Relaxed structures from a DFT study of an interstitial O2 molecule in amorphous In-Ga oxide (In:Ga = 3:1)

They can include metastable forms and reference structures, such as a clean host or a free molecule. Learned potentials proposed many of the starting structures, and made any amorphous part.

A periodic cell (Ga18In54O110, charge -2), relaxed in HSE06:
182
Lattice="13.3577 0 0 0 13.3577 0 0 0 13.3577" pbc="T T T"
In 4.208 0.649 0.006
In 0.898 8.642 0.077
O 0.107 10.534 0.114
O 2.219 13.286 0.062
In 8.207 6.785 0.193
O 8.6 2.286 0.279
In 13.222 4.612 0.26
O 11.687 8.513 0.469
O 8.336 8.808 0.508
O 11.561 5.896 0.594
O 2.759 10.139 0.698
O 6.301 6.16 0.835
Ga 11.591 13.113 0.938
O 11.704 3.163 1.041
O 10.68 11.484 1.009
O 3.503 2.494 1.064
In 10.032 4.398 1.077
Ga 4.319 9.265 1.287
In 1.392 11.707 1.332
In 1.322 1.54 1.412
O 13.308 13.233 1.489
O 6.368 3.168 1.606
In 6.53 11.992 1.571
O 1.321 4.562 1.693
O 1.151 7.643 1.792
O 4.95 13.271 1.751
In 2.66 6.145 1.866
O 9.35 6.264 2.081
In 7.984 2.057 2.225
O 4.094 7.698 2.206
O 5.398 10.374 2.22
O 10.568 0.52 2.27
Ga 4.707 3.152 2.34
In 11.362 7.149 2.282
Ga 8.381 9.141 2.25
O 7.804 0.047 2.516
O 8.011 10.845 2.742
O 4.223 4.865 2.844
O 2.288 0.355 2.932
In 11.41 2.295 2.925
O 9.434 3.39 2.922
In 5.743 6.483 2.869
In 9.697 12.105 2.949
O 0.844 10.644 3.145
O 0.147 2.291 3.164
O 9.838 8.563 3.217
O 7.079 8.225 3.301
O 12.049 5.319 3.464
In 0.558 4.343 3.632
In 1.047 8.538 3.57
In 4.223 0.234 3.672
O 11.183 11.003 3.828
O 4.889 2.193 3.933
O 1.822 6.05 4.005
O 12.431 7.992 3.978
In 8.657 6.93 4.114
In 6.26 10.202 4.11
O 7.193 5.479 4.161
Ga 12.931 11.344 4.272
Ga 7.338 0.071 4.364
O 5.823 12.423 4.415
O 7.52 1.911 4.503
In 1.311 1.06 4.633
O 13.009 13.106 4.58
O 2.018 3.243 4.848
O 10.764 2.144 4.884
In 3.357 4.932 4.87
O 4.747 6.631 4.934
O 4.36 9.996 4.904
O 8.816 12.559 4.891
In 10.938 9.27 4.968
In 9.097 3.405 5.093
O 1.956 8.746 5.304
In 12.136 6.193 5.373
Ga 6.04 2.623 5.549
O 10.331 7.279 5.502
O 3.123 13.318 5.584
O 7.511 10.155 5.745
In 11.783 0.688 5.923
In 3.86 8.199 5.877
O 12.734 10.315 5.876
O 4.875 4.03 6.004
O 12.949 4.482 6.182
In 6.306 5.688 6.165
In 3.799 11.393 6.209
O 10.169 4.813 6.273
O 7.717 7.273 6.276
O 7.443 3.757 6.414
Ga 8.844 11.462 6.37
O 0.5 1.385 6.531
O 5.694 1.214 6.7
O 10.035 10.067 6.679
In 1.252 3.32 6.865
O 10.518 12.663 6.877
Ga 7.132 8.912 7.038
In 0.851 9.296 6.962
O 2.408 5.146 7.061
O 13.264 7.308 7.067
In 9.43 6.523 7.304
O 5.31 8.888 7.271
O 2.173 10.848 7.393
In 3.729 0.817 7.483
O 11.335 1.738 7.628
In 11.453 3.829 7.691
Ga 1.521 6.569 7.729
O 2.681 7.988 7.724
O 4.941 12.307 7.652
In 11.519 11.056 7.819
O 2.985 2.632 7.927
O 5.091 6.157 7.872
O 7.842 12.018 7.858
Ga 6.67 0.152 7.962
O 8.087 1.355 8.142
In 4.212 4.31 8.091
O 13.153 12.433 8.193
In 9.839 0.454 8.542
O 0.055 3.159 8.621
O 8.014 5.549 8.577
In 7.799 3.37 8.713
O 10.3 7.708 8.699
O 7.859 9.058 8.684
In 13.026 1.074 8.821
O 12.863 9.663 8.754
Ga 1.428 11.813 8.756
O 5.719 3.294 9.032
O 9.832 3.53 9.015
In 4.493 7.958 8.964
O 2.706 13.123 9.101
O 11.844 5.379 9.196
In 12.289 7.473 9.172
O 10.003 11.641 9.417
O 0.963 6.534 9.495
Ga 8.341 10.688 9.483
In 4.769 11.744 9.645
O 5.879 0.329 9.705
O 4.154 9.803 9.913
O 11.305 0.545 9.979
O 8.399 5.748 9.954
In 0.349 4.547 10.066
In 8.886 7.78 10.316
O 6.725 11.155 10.376
O 1.156 11.259 10.515
O 0.503 1.164 10.723
In 10.328 4.7 10.7
O 4.171 6.867 10.664
Ga 13.04 10.149 10.655
In 5.469 2.239 10.768
O 2.228 4.545 10.907
O 7.624 2.743 11.007
O 12.498 8.428 11.074
O 8.808 9.685 11.075
Ga 10.727 12.583 11.123
In 2.165 0.088 11.23
O 8.981 0.062 11.362
In 2.196 6.618 11.369
O 10.356 6.677 11.539
In 6.991 12.873 11.523
O 3.536 1.77 11.59
O 11.606 10.988 11.582
O 3.905 12.131 11.575
O 10.484 2.85 11.661
O 12.516 4.22 11.663
O 1.985 8.66 11.718
O 7.124 7.453 11.774
Ga 9.037 1.843 11.884
In 3.443 10.078 11.868
In 12.415 2.062 12.001
O 5.21 4.112 12.098
In 7.064 9.575 12.26
In 5.24 6.433 12.379
O 6.056 1.062 12.514
Ga 11.867 7.177 12.462
O 11.442 0.307 12.595
In 3.035 3.642 12.595
O 0.355 6.592 12.618
O 8.682 4.894 12.941
O 5.029 9.031 12.91
In 7.007 3.625 13.003
O 0.9 2.697 13.114
O 7.023 11.5 13.064
O 3.261 5.833 13.185
Ga 11.62 10.311 13.356
